Relaxed structures from a DFT study of an adlayer of CO on Mo/Si-terminated tetragonal MoSi2(110)

They can include metastable forms and reference structures, such as a clean host or a free molecule. Learned potentials proposed many of the starting structures, and made any amorphous part.

A slab (C14Mo28O14Si56), relaxed in rev-vdW-DF2 with the first 42 atoms held:
112
Lattice="12.0174 0 0 -6.0044 10.4182 0 0 0 22.5" pbc="T T F"
Si 10.746 0.245 6
Mo 8.155 0.744 6
Si 5.564 1.243 6
Si 3.021 1.733 6
Mo 0.43 2.232 6
Si 9.857 2.732 6
Si 7.314 3.222 6
Mo 4.723 3.721 6
Si 2.132 4.22 6
Si -0.411 4.71 6
Mo -3.002 5.209 6
Si 6.424 5.708 6
Si 3.881 6.198 6
Mo 1.29 6.697 6
Si -1.301 7.197 6
Si -3.844 7.686 6
Mo 5.583 8.186 6
Si 2.992 8.685 6
Si 0.449 9.175 6
Mo -2.142 9.674 6
Si -4.733 10.173 6
Mo 0 0 8.274
Si 9.426 0.499 8.274
Si 6.884 0.989 8.274
Mo 4.293 1.488 8.274
Si 1.702 1.988 8.274
Si -0.841 2.477 8.274
Mo 8.585 2.977 8.274
Si 5.994 3.476 8.274
Si 3.451 3.966 8.274
Mo 0.86 4.465 8.274
Si -1.731 4.964 8.274
Si 7.744 5.454 8.274
Mo 5.153 5.953 8.274
Si 2.562 6.452 8.274
Si 0.019 6.942 8.274
Mo -2.572 7.441 8.274
Si 6.854 7.941 8.274
Si 4.312 8.431 8.274
Mo 1.721 8.93 8.274
Si -0.871 9.429 8.274
Si -3.413 9.919 8.274
Si 10.74 0.23 10.53
Si 5.578 1.258 10.541
Si 3.024 1.726 10.522
Si 9.852 2.732 10.529
Si 7.301 3.22 10.546
Si 2.134 4.222 10.518
Si -0.412 4.708 10.531
Si 6.439 5.711 10.546
Si 3.894 6.208 10.527
Si -1.311 7.197 10.525
Si -3.856 7.696 10.546
Si 3.007 8.686 10.519
Si 0.437 9.193 10.533
Si -4.726 10.146 10.545
Mo 8.157 0.735 10.555
Mo 0.431 2.24 10.562
Mo 4.713 3.727 10.563
Mo -2.997 5.207 10.585
Mo 1.284 6.69 10.563
Mo 5.584 8.187 10.556
Mo -2.136 9.68 10.55
Si 1.733 1.895 12.711
Si -0.891 2.424 12.72
Si 3.459 3.991 12.738
Si 2.619 6.53 12.708
Si -0.035 6.99 12.72
Mo 12 0.012 12.806
Si 9.406 0.43 12.753
Mo 4.269 1.546 12.804
Mo 8.627 2.926 12.804
Si 7.745 5.46 12.805
Mo 5.121 5.941 12.805
Mo -2.533 7.457 12.813
Mo 1.673 8.914 12.796
Si -0.89 9.491 12.772
Si 6.86 0.997 12.995
Si 6.046 3.489 13.001
Mo 0.906 4.455 12.997
Si -1.752 4.96 12.99
Si 6.879 7.919 13.032
Si 4.304 8.439 13.018
Si -3.425 9.904 13.006
C 0.828 3.26 14.603
C 1.276 5.529 14.641
C 4.04 2.113 14.713
C 8.99 2.376 14.695
C 11.878 0.183 14.807
C 4.717 5.74 14.759
C -2.164 7.597 14.781
C 1.309 8.685 14.759
C 6.583 0.936 14.886
C 6.512 3.685 14.86
C -1.686 4.856 14.868
C 6.964 7.683 14.923
C 4.022 8.495 14.896
C -3.379 10.094 14.901
O 0.824 2.808 15.677
O 1.453 5.918 15.724
O 9.246 2.059 15.785
O 3.887 2.449 15.815
O 4.465 5.636 15.886
O -1.917 7.669 15.913
O 1.06 8.587 15.885
O 11.799 0.25 15.96
O 6.473 0.839 16.026
O 6.74 3.915 15.967
O -1.702 4.785 16.015
O 3.964 8.506 16.042
O -3.289 10.217 16.039
O 6.935 7.515 16.062

A slab (C15Mo28O15Si56), relaxed in rev-vdW-DF2 with the first 42 atoms held:
114
Lattice="12.0174 0 0 -6.0044 10.4182 0 0 0 22.5" pbc="T T F"
Si 10.746 0.245 6
Mo 8.155 0.744 6
Si 5.564 1.243 6
Si 3.021 1.733 6
Mo 0.43 2.232 6
Si 9.857 2.732 6
Si 7.314 3.222 6
Mo 4.723 3.721 6
Si 2.132 4.22 6
Si -0.411 4.71 6
Mo -3.002 5.209 6
Si 6.424 5.708 6
Si 3.881 6.198 6
Mo 1.29 6.697 6
Si -1.301 7.197 6
Si -3.844 7.686 6
Mo 5.583 8.186 6
Si 2.992 8.685 6
Si 0.449 9.175 6
Mo -2.142 9.674 6
Si -4.733 10.173 6
Mo 0 0 8.274
Si 9.426 0.499 8.274
Si 6.884 0.989 8.274
Mo 4.293 1.488 8.274
Si 1.702 1.988 8.274
Si -0.841 2.477 8.274
Mo 8.585 2.977 8.274
Si 5.994 3.476 8.274
Si 3.451 3.966 8.274
Mo 0.86 4.465 8.274
Si -1.731 4.964 8.274
Si 7.744 5.454 8.274
Mo 5.153 5.953 8.274
Si 2.562 6.452 8.274
Si 0.019 6.942 8.274
Mo -2.572 7.441 8.274
Si 6.854 7.941 8.274
Si 4.312 8.431 8.274
Mo 1.721 8.93 8.274
Si -0.871 9.429 8.274
Si -3.413 9.919 8.274
Si 10.741 0.234 10.533
Mo 8.157 0.745 10.534
Si 5.571 1.256 10.532
Si 3.022 1.73 10.508
Si 9.859 2.74 10.524
Si 7.305 3.245 10.54
Si 2.134 4.225 10.543
Si -0.403 4.708 10.543
Si 3.894 6.19 10.542
Si -1.307 7.191 10.527
Si 3.013 8.684 10.511
Si 0.435 9.187 10.501
Mo -2.143 9.674 10.534
Si -4.724 10.147 10.537
Mo 0.438 2.238 10.56
Mo 4.715 3.72 10.581
Mo -2.985 5.206 10.584
Si 6.433 5.71 10.569
Mo 1.291 6.695 10.56
Si -3.856 7.683 10.556
Mo 5.581 8.186 10.566
Si 9.39 0.465 12.742
Si 6.902 1.004 12.734
Si 1.763 1.918 12.705
Si -0.876 2.449 12.724
Si 2.612 6.533 12.727
Si -0.008 6.98 12.734
Si -0.871 9.434 12.703
Mo 11.974 0.031 12.795
Mo 4.327 1.439 12.787
Mo 8.623 2.945 12.8
Mo 5.127 5.951 12.831
Mo -2.538 7.48 12.81
Mo 1.66 8.954 12.767
Si 6.051 3.473 12.985
Si 3.475 3.938 12.986
Si -1.753 4.976 12.976
Si 7.72 5.469 13.018
Si 6.869 7.938 12.99
Si 4.281 8.453 13.01
Si -3.448 9.912 13.001
Mo 0.883 4.468 13.051
C 0.619 3.308 14.646
C 1.314 5.656 14.601
C 4.719 0.986 14.694
C 1.231 9.026 14.738
C 11.633 0.278 14.757
C 8.856 2.53 14.756
C 3.353 3.601 14.84
C -1.476 4.979 14.846
C 4.951 5.888 14.822
C -2.221 7.741 14.776
C 6.203 3.316 14.89
C 6.832 8.011 14.924
C 3.884 8.479 14.868
C -3.665 10.262 14.881
C 7.776 5.5 14.952
O 0.53 2.849 15.714
O 1.523 6.109 15.659
O 4.978 0.734 15.797
O 11.401 0.385 15.886
O 9.011 2.299 15.881
O -2.029 7.88 15.912
O 0.965 9.059 15.862
O 2.274 0.118 15.995
O 6.21 3.172 16.029
O 3.305 3.365 15.966
O -1.391 5.003 15.993
O 4.844 5.852 15.979
O 3.751 8.472 16.008
O 7.945 5.48 16.09
O 6.67 8.112 16.058

A slab (C15Mo28O15Si56), relaxed in rev-vdW-DF2 with the first 42 atoms held:
114
Lattice="12.0174 0 0 -6.0044 10.4182 0 0 0 22.5" pbc="T T F"
Si 10.746 0.245 6
Mo 8.155 0.744 6
Si 5.564 1.243 6
Si 3.021 1.733 6
Mo 0.43 2.232 6
Si 9.857 2.732 6
Si 7.314 3.222 6
Mo 4.723 3.721 6
Si 2.132 4.22 6
Si -0.411 4.71 6
Mo -3.002 5.209 6
Si 6.424 5.708 6
Si 3.881 6.198 6
Mo 1.29 6.697 6
Si -1.301 7.197 6
Si -3.844 7.686 6
Mo 5.583 8.186 6
Si 2.992 8.685 6
Si 0.449 9.175 6
Mo -2.142 9.674 6
Si -4.733 10.173 6
Mo 0 0 8.274
Si 9.426 0.499 8.274
Si 6.884 0.989 8.274
Mo 4.293 1.488 8.274
Si 1.702 1.988 8.274
Si -0.841 2.477 8.274
Mo 8.585 2.977 8.274
Si 5.994 3.476 8.274
Si 3.451 3.966 8.274
Mo 0.86 4.465 8.274
Si -1.731 4.964 8.274
Si 7.744 5.454 8.274
Mo 5.153 5.953 8.274
Si 2.562 6.452 8.274
Si 0.019 6.942 8.274
Mo -2.572 7.441 8.274
Si 6.854 7.941 8.274
Si 4.312 8.431 8.274
Mo 1.721 8.93 8.274
Si -0.871 9.429 8.274
Si -3.413 9.919 8.274
Si 10.731 0.233 10.526
Si 3.025 1.742 10.543
Si 9.851 2.742 10.528
Si 2.129 4.215 10.531
Si -0.421 4.708 10.52
Si 3.904 6.217 10.515
Mo 1.291 6.691 10.55
Si -1.308 7.195 10.505
Si -3.863 7.674 10.541
Mo 5.588 8.192 10.543
Si 3.017 8.696 10.514
Si 0.447 9.194 10.519
Mo -2.148 9.676 10.545
Si -4.732 10.153 10.512
Mo 8.158 0.742 10.558
Si 5.572 1.257 10.559
Mo 0.437 2.237 10.564
Si 7.307 3.235 10.557
Mo 4.707 3.716 10.631
Mo -2.988 5.214 10.576
Si 6.447 5.714 10.567
Si -0.897 2.427 12.708
Si 2.647 6.586 12.683
Si -0.034 6.941 12.687
Si -0.862 9.433 12.706
Si -3.462 9.88 12.732
Mo 12 0.022 12.78
Si 9.403 0.459 12.765
Si 1.712 1.889 12.758
Mo 8.639 2.964 12.813
Si 3.454 4.15 12.808
Mo 5.153 6.012 12.803
Mo -2.533 7.484 12.798
Mo 1.659 8.901 12.778
Mo 4.273 1.412 12.907
Si 6.882 1.011 12.982
Si 6.08 3.497 13.03
Mo 0.885 4.464 12.954
Si -1.739 4.978 12.977
Si 7.732 5.475 13.015
Si 6.877 7.946 12.999
Si 4.305 8.477 13.04
C 3.599 3.056 14.339
C 0.635 3.283 14.561
C 1.522 5.465 14.565
C 4.124 0.631 14.737
C 1.122 8.504 14.668
C -0.088 0.267 14.775
C 9.026 2.744 14.769
C -1.364 5.106 14.838
C 4.924 5.954 14.798
C -2.31 7.776 14.777
C 7.037 0.801 14.863
C 6.931 8.086 14.902
C 3.885 8.654 14.895
C 6.18 3.409 14.971
C 7.795 5.467 14.957
O 3.397 3.152 15.513
O 1.862 5.799 15.626
O 0.548 2.895 15.656
O 4.01 0.295 15.84
O 0.769 8.317 15.757
O -0.168 0.366 15.923
O 9.291 2.614 15.892
O 4.801 5.942 15.95
O -2.192 7.898 15.922
O 7.175 0.642 15.993
O -1.203 5.235 15.969
O 6.865 8.205 16.043
O 3.759 8.778 16.03
O 6.096 3.271 16.108
O 8.007 5.495 16.087

A slab (C15Mo28O15Si56), relaxed in rev-vdW-DF2 with the first 42 atoms held:
114
Lattice="12.0174 0 0 -6.0044 10.4182 0 0 0 22.5" pbc="T T F"
Si 10.746 0.245 6
Mo 8.155 0.744 6
Si 5.564 1.243 6
Si 3.021 1.733 6
Mo 0.43 2.232 6
Si 9.857 2.732 6
Si 7.314 3.222 6
Mo 4.723 3.721 6
Si 2.132 4.22 6
Si -0.411 4.71 6
Mo -3.002 5.209 6
Si 6.424 5.708 6
Si 3.881 6.198 6
Mo 1.29 6.697 6
Si -1.301 7.197 6
Si -3.844 7.686 6
Mo 5.583 8.186 6
Si 2.992 8.685 6
Si 0.449 9.175 6
Mo -2.142 9.674 6
Si -4.733 10.173 6
Mo 0 0 8.274
Si 9.426 0.499 8.274
Si 6.884 0.989 8.274
Mo 4.293 1.488 8.274
Si 1.702 1.988 8.274
Si -0.841 2.477 8.274
Mo 8.585 2.977 8.274
Si 5.994 3.476 8.274
Si 3.451 3.966 8.274
Mo 0.86 4.465 8.274
Si -1.731 4.964 8.274
Si 7.744 5.454 8.274
Mo 5.153 5.953 8.274
Si 2.562 6.452 8.274
Si 0.019 6.942 8.274
Mo -2.572 7.441 8.274
Si 6.854 7.941 8.274
Si 4.312 8.431 8.274
Mo 1.721 8.93 8.274
Si -0.871 9.429 8.274
Si -3.413 9.919 8.274
Si 10.735 0.233 10.536
Si 5.579 1.253 10.53
Si 3.023 1.726 10.519
Si 9.848 2.733 10.525
Si 2.138 4.22 10.526
Si -0.41 4.706 10.527
Si 3.896 6.206 10.523
Si -1.31 7.199 10.515
Si 3.008 8.69 10.516
Si 0.435 9.189 10.532
Mo -2.138 9.678 10.544
Si -4.724 10.148 10.536
Mo 8.156 0.736 10.553
Mo 0.43 2.239 10.556
Si 7.308 3.23 10.557
Mo 4.718 3.724 10.566
Mo -2.983 5.206 10.587
Si 6.443 5.71 10.557
Mo 1.291 6.69 10.553
Si -3.853 7.685 10.555
Mo 5.588 8.187 10.562
Si 1.73 1.895 12.7
Si -0.896 2.435 12.711
Si 3.48 3.975 12.75
Si 2.629 6.534 12.697
Si -0.036 6.96 12.694
Mo 11.985 0.024 12.798
Si 9.383 0.452 12.767
Mo 4.261 1.518 12.795
Mo 8.62 2.943 12.813
Mo 5.119 5.949 12.811
Mo -2.532 7.463 12.809
Mo 1.662 8.902 12.786
Si -0.893 9.48 12.759
Si 6.855 0.995 12.985
Si 6.038 3.478 12.982
Mo 0.934 4.438 13.003
Si -1.738 4.96 12.974
Si 7.716 5.47 13.008
Si 6.874 7.935 12.992
Si 4.293 8.453 13.018
Si -3.436 9.905 12.999
C 0.868 3.225 14.591
C 1.504 5.48 14.608
C 3.96 1.976 14.722
C 1.171 8.535 14.694
C 11.752 0.287 14.777
C 8.921 2.631 14.773
C -1.313 4.918 14.82
C 4.831 5.854 14.794
C -2.215 7.632 14.783
C 6.716 0.816 14.874
C 6.191 3.453 14.909
C 7.855 5.517 14.933
C 6.799 7.967 14.926
C 3.875 8.563 14.874
C -3.49 10.081 14.902
O 0.886 2.778 15.668
O 1.801 5.83 15.678
O 3.744 2.258 15.828
O 0.844 8.367 15.793
O 11.578 0.404 15.915
O 9.127 2.457 15.902
O 4.677 5.816 15.943
O -2.026 7.705 15.925
O 6.67 0.655 16.011
O -1.187 4.916 15.964
O 3.75 8.628 16.015
O -3.455 10.219 16.04
O 6.199 3.456 16.057
O 8.089 5.502 16.061
O 6.604 8.039 16.058

A slab (C17Mo28O17Si56), relaxed in rev-vdW-DF2 with the first 42 atoms held:
118
Lattice="12.0174 0 0 -6.0044 10.4182 0 0 0 22.5" pbc="T T F"
Si 10.746 0.245 6
Mo 8.155 0.744 6
Si 5.564 1.243 6
Si 3.021 1.733 6
Mo 0.43 2.232 6
Si 9.857 2.732 6
Si 7.314 3.222 6
Mo 4.723 3.721 6
Si 2.132 4.22 6
Si -0.411 4.71 6
Mo -3.002 5.209 6
Si 6.424 5.708 6
Si 3.881 6.198 6
Mo 1.29 6.697 6
Si -1.301 7.197 6
Si -3.844 7.686 6
Mo 5.583 8.186 6
Si 2.992 8.685 6
Si 0.449 9.175 6
Mo -2.142 9.674 6
Si -4.733 10.173 6
Mo 0 0 8.274
Si 9.426 0.499 8.274
Si 6.884 0.989 8.274
Mo 4.293 1.488 8.274
Si 1.702 1.988 8.274
Si -0.841 2.477 8.274
Mo 8.585 2.977 8.274
Si 5.994 3.476 8.274
Si 3.451 3.966 8.274
Mo 0.86 4.465 8.274
Si -1.731 4.964 8.274
Si 7.744 5.454 8.274
Mo 5.153 5.953 8.274
Si 2.562 6.452 8.274
Si 0.019 6.942 8.274
Mo -2.572 7.441 8.274
Si 6.854 7.941 8.274
Si 4.312 8.431 8.274
Mo 1.721 8.93 8.274
Si -0.871 9.429 8.274
Si -3.413 9.919 8.274
Si 10.759 0.244 10.527
Si 5.556 1.248 10.517
Si 9.874 2.731 10.512
Si 7.298 3.242 10.525
Si 2.148 4.195 10.525
Si -0.421 4.7 10.522
Mo -3 5.203 10.546
Si 6.431 5.712 10.549
Si 3.892 6.193 10.515
Mo 1.297 6.701 10.544
Si -1.302 7.201 10.514
Si -3.855 7.694 10.541
Si 2.995 8.685 10.528
Si 0.451 9.173 10.528
Mo 8.155 0.739 10.556
Si 3.015 1.731 10.555
Mo 0.432 2.233 10.557
Mo 4.722 3.722 10.554
Mo 5.578 8.189 10.581
Mo -2.127 9.672 10.578
Si -4.719 10.174 10.554
Si 9.48 0.542 12.708
Si 6.84 1.037 12.703
Si -1.754 4.931 12.737
Si 2.604 6.382 12.687
Si -0.021 6.906 12.695
Mo 12.001 0.006 12.819
Mo 4.306 1.49 12.821
Mo 8.574 2.95 12.776
Mo 0.825 4.503 12.775
Mo 5.148 5.958 12.814
Mo -2.519 7.411 12.791
Si 6.019 3.493 12.938
Si 7.737 5.455 12.946
Si 4.332 8.427 12.93
Si -0.88 9.433 12.934
Si 1.721 1.998 12.954
Si -0.861 2.495 12.951
Si 3.412 3.952 12.976
Si 6.921 7.932 12.974
Mo 1.73 8.916 13.005
Si -3.451 9.914 12.968
C 1.548 7.714 14.582
C 2.031 10.079 14.592
C 0.514 4.821 14.731
C -2.131 7.195 14.743
C 11.881 0.028 14.811
C 4.363 1.495 14.813
C -1.017 2.598 14.831
C 8.471 2.677 14.758
C 6.014 3.494 14.838
C 5.115 5.993 14.803
C 4.132 8.443 14.808
C -0.564 9.422 14.802
C 1.714 2.032 14.88
C 3.16 4.183 14.867
C 7.938 5.37 14.854
C 7.016 7.894 14.91
C -3.388 9.843 14.895
O 8.158 0.037 15.689
O 1.526 7.284 15.667
O 8.409 2.562 15.909
O 0.3 4.975 15.858
O -1.876 7.073 15.869
O -0.456 9.438 15.945
O 11.816 0.039 15.971
O 4.388 1.489 15.974
O 1.6 2.065 16.023
O -1.02 2.66 15.976
O 5.931 3.511 15.982
O 3.09 4.374 15.998
O 8.161 5.273 15.978
O 5.102 6.011 15.965
O 4.07 8.441 15.954
O -3.215 9.809 16.031
O 6.95 7.861 16.056

A slab (C17Mo28O17Si56), relaxed in rev-vdW-DF2 with the first 42 atoms held:
118
Lattice="12.0174 0 0 -6.0044 10.4182 0 0 0 22.5" pbc="T T F"
Si 10.746 0.245 6
Mo 8.155 0.744 6
Si 5.564 1.243 6
Si 3.021 1.733 6
Mo 0.43 2.232 6
Si 9.857 2.732 6
Si 7.314 3.222 6
Mo 4.723 3.721 6
Si 2.132 4.22 6
Si -0.411 4.71 6
Mo -3.002 5.209 6
Si 6.424 5.708 6
Si 3.881 6.198 6
Mo 1.29 6.697 6
Si -1.301 7.197 6
Si -3.844 7.686 6
Mo 5.583 8.186 6
Si 2.992 8.685 6
Si 0.449 9.175 6
Mo -2.142 9.674 6
Si -4.733 10.173 6
Mo 0 0 8.274
Si 9.426 0.499 8.274
Si 6.884 0.989 8.274
Mo 4.293 1.488 8.274
Si 1.702 1.988 8.274
Si -0.841 2.477 8.274
Mo 8.585 2.977 8.274
Si 5.994 3.476 8.274
Si 3.451 3.966 8.274
Mo 0.86 4.465 8.274
Si -1.731 4.964 8.274
Si 7.744 5.454 8.274
Mo 5.153 5.953 8.274
Si 2.562 6.452 8.274
Si 0.019 6.942 8.274
Mo -2.572 7.441 8.274
Si 6.854 7.941 8.274
Si 4.312 8.431 8.274
Mo 1.721 8.93 8.274
Si -0.871 9.429 8.274
Si -3.413 9.919 8.274
Si 10.731 0.229 10.534
Si 5.575 1.259 10.531
Si 3.019 1.73 10.518
Si 9.851 2.729 10.528
Si 2.128 4.221 10.533
Si -0.406 4.706 10.534
Si 3.891 6.201 10.521
Mo 1.294 6.695 10.536
Si -1.3 7.195 10.508
Si -3.855 7.682 10.536
Si 3.011 8.697 10.524
Si 0.441 9.193 10.516
Mo -2.138 9.678 10.535
Si -4.724 10.15 10.532
Mo 8.153 0.745 10.557
Mo 0.429 2.231 10.553
Si 7.31 3.23 10.555
Mo 4.711 3.721 10.582
Mo -2.986 5.206 10.577
Si 6.435 5.704 10.556
Mo 5.587 8.185 10.561
Si 1.728 1.926 12.71
Si -0.887 2.424 12.72
Si 2.613 6.504 12.693
Si -0.007 6.979 12.688
Si -0.868 9.465 12.718
Mo 0 0.008 12.791
Mo 4.271 1.48 12.807
Mo 8.614 2.979 12.823
Mo 5.133 5.954 12.817
Mo -2.517 7.465 12.78
Mo 1.67 8.905 12.769
Si 6.855 1.007 12.936
Si 3.461 3.964 12.937
Si -1.742 4.972 12.935
Si 6.888 7.926 12.949
Si 9.426 0.459 12.952
Si 6.042 3.469 12.96
Mo 0.867 4.468 13.029
Si 7.718 5.489 12.976
Si 4.291 8.454 12.976
Si -3.432 9.901 12.954
C 0.606 3.248 14.582
C 1.201 5.632 14.607
C -2.086 7.624 14.73
C 1.262 8.696 14.721
C 0.01 0.185 14.791
C 6.743 0.916 14.833
C 4.202 1.488 14.801
C 8.759 2.983 14.812
C 3.223 3.951 14.809
C -1.423 4.976 14.801
C 5.036 5.916 14.807
C 9.438 0.433 14.86
C 6.1 3.462 14.886
C 7.823 5.605 14.907
C 6.843 7.938 14.887
C 3.961 8.338 14.864
C -3.438 9.912 14.855
O 0.516 2.821 15.666
O 1.366 6.044 15.685
O 1.009 8.618 15.847
O 0.01 0.247 15.948
O -1.313 5.004 15.944
O -1.808 7.699 15.854
O 9.35 0.444 16.004
O 6.739 0.81 15.976
O 4.164 1.508 15.961
O 8.842 2.996 15.971
O 6.048 3.49 16.032
O 3.145 3.922 15.954
O 8.024 5.601 16.04
O 4.984 5.896 15.967
O 6.67 8.029 16.02
O 3.82 8.196 15.995
O -3.364 9.916 15.999

A slab (C21Mo28O21Si56), relaxed in rev-vdW-DF2 with the first 42 atoms held:
126
Lattice="12.0174 0 0 -6.0044 10.4182 0 0 0 22.5" pbc="T T F"
Si 10.746 0.245 6
Mo 8.155 0.744 6
Si 5.564 1.243 6
Si 3.021 1.733 6
Mo 0.43 2.232 6
Si 9.857 2.732 6
Si 7.314 3.222 6
Mo 4.723 3.721 6
Si 2.132 4.22 6
Si -0.411 4.71 6
Mo -3.002 5.209 6
Si 6.424 5.708 6
Si 3.881 6.198 6
Mo 1.29 6.697 6
Si -1.301 7.197 6
Si -3.844 7.686 6
Mo 5.583 8.186 6
Si 2.992 8.685 6
Si 0.449 9.175 6
Mo -2.142 9.674 6
Si -4.733 10.173 6
Mo 0 0 8.274
Si 9.426 0.499 8.274
Si 6.884 0.989 8.274
Mo 4.293 1.488 8.274
Si 1.702 1.988 8.274
Si -0.841 2.477 8.274
Mo 8.585 2.977 8.274
Si 5.994 3.476 8.274
Si 3.451 3.966 8.274
Mo 0.86 4.465 8.274
Si -1.731 4.964 8.274
Si 7.744 5.454 8.274
Mo 5.153 5.953 8.274
Si 2.562 6.452 8.274
Si 0.019 6.942 8.274
Mo -2.572 7.441 8.274
Si 6.854 7.941 8.274
Si 4.312 8.431 8.274
Mo 1.721 8.93 8.274
Si -0.871 9.429 8.274
Si -3.413 9.919 8.274
Si 10.74 0.246 10.526
Mo 8.155 0.744 10.547
Si 5.571 1.242 10.525
Si 3.015 1.735 10.526
Mo 0.43 2.232 10.547
Si 9.863 2.73 10.526
Si 7.307 3.223 10.526
Mo 4.723 3.721 10.547
Si 2.139 4.219 10.526
Si -0.417 4.711 10.525
Mo -3.002 5.209 10.548
Si 6.431 5.707 10.525
Si 3.875 6.199 10.526
Mo 1.291 6.697 10.547
Si -1.294 7.195 10.526
Si -3.849 7.688 10.525
Mo 5.583 8.186 10.548
Si 2.999 8.684 10.525
Si 0.443 9.176 10.526
Mo -2.142 9.674 10.547
Si -4.726 10.172 10.526
Mo 0.001 0 12.784
Mo 4.293 1.488 12.784
Mo 8.586 2.976 12.784
Mo 0.861 4.465 12.784
Mo 5.153 5.953 12.784
Mo -2.571 7.442 12.784
Mo 1.721 8.93 12.784
Si 9.459 0.493 12.877
Si 6.852 0.995 12.877
Si 1.734 1.981 12.877
Si -0.873 2.483 12.877
Si 6.026 3.469 12.877
Si 3.42 3.972 12.877
Si -1.698 4.958 12.877
Si 7.711 5.46 12.875
Si 2.594 6.446 12.878
Si -0.012 6.948 12.877
Si 6.887 7.935 12.876
Si 4.279 8.437 12.877
Si -0.838 9.423 12.877
Si -3.445 9.925 12.877
C 0.002 0 14.777
C 9.479 0.49 14.789
C 6.834 0.998 14.789
C 4.294 1.488 14.777
C 1.754 1.978 14.789
C -0.891 2.486 14.788
C 8.587 2.976 14.777
C 6.047 3.467 14.789
C 3.402 3.974 14.789
C 0.862 4.465 14.777
C -1.678 4.955 14.788
C 7.695 5.463 14.786
C 5.155 5.953 14.777
C 2.615 6.443 14.789
C -0.031 6.951 14.789
C -2.571 7.441 14.777
C 6.907 7.932 14.787
C 4.262 8.439 14.788
C 1.722 8.929 14.777
C -0.818 9.42 14.789
C -3.463 9.928 14.789
O 0.003 0 15.938
O 9.416 0.501 15.934
O 6.9 0.986 15.934
O 4.295 1.488 15.938
O 1.691 1.99 15.934
O -0.825 2.475 15.934
O 8.588 2.976 15.938
O 5.984 3.478 15.934
O 3.467 3.963 15.934
O 0.863 4.465 15.938
O -1.741 4.966 15.934
O 7.76 5.452 15.932
O 5.155 5.953 15.938
O 2.551 6.454 15.935
O 0.035 6.939 15.935
O -2.57 7.441 15.938
O 6.844 7.943 15.933
O 4.327 8.428 15.934
O 1.723 8.929 15.938
O -0.881 9.431 15.934
O -3.398 9.916 15.934
